Relaxed crystal structures

Li2C2 (Immm), relaxed in HSE06:
{"group": "Immm", "cell": {"a": 3.616, "b": 4.806, "c": 5.345}, "sites": [["Li", "4i", 0, 0, 0.2379], ["C", "4g", 0, 0.3704, 0]]}

SiC (P63mc), relaxed in HSE06:
{"group": "P6_3mc", "cell": {"a": 3.074, "c": 15.076}, "sites": [["Si", "2a", 0, 0, 0], ["Si", "2b", "1/3", "2/3", 0.1668], ["Si", "2b", "1/3", "2/3", 0.8333], ["C", "2a", 0, 0, 0.3746], ["C", "2b", "1/3", "2/3", 0.0418], ["C", "2b", "1/3", "2/3", 0.7083]]}

MgB2C2 (I4/mcm), relaxed in HSE06:
{"group": "I4/mcm", "cell": {"a": 5.258, "c": 6.575}, "sites": [["Mg", "4a", 0, 0, 0.25], ["B", "8h", 0.1372, 0.6372, 0], ["C", "8h", 0.3394, 0.8394, 0]]}

MgB2C2 (Ibam), no spin, relaxed in HSE06:
{"group": "Ibam", "cell": {"a": 5.48, "b": 4.995, "c": 6.634}, "sites": [["Mg", "4a", 0, 0, 0.25], ["B", "8j", 0.1487, 0.6225, 0], ["C", "8j", 0.3659, 0.8098, 0]]}

Hf4PdC3 (R-3m), relaxed in HSE06:
{"group": "R-3m", "cell": {"a": 3.274, "c": 36.589}, "sites": [["Hf", "6c", 0, 0, 0.1313], ["Hf", "6c", 0, 0, 0.3925], ["Pd", "3a", 0, 0, 0], ["C", "3b", 0, 0, 0.5], ["C", "6c", 0, 0, 0.2414]]}

Be2C (Fm-3m), relaxed in HSE06:
{"group": "Fm-3m", "cell": {"a": 4.306}, "sites": [["Be", "8c", 0.25, 0.25, 0.25], ["C", "4a", 0, 0, 0]]}

MgAl2C2 (P-3m1), relaxed in HSE06:
{"group": "P-3m1", "cell": {"a": 3.369, "c": 5.767}, "sites": [["Mg", "1a", 0, 0, 0], ["Al", "2d", "1/3", "2/3", 0.3502], ["C", "2d", "1/3", "2/3", 0.7299]]}
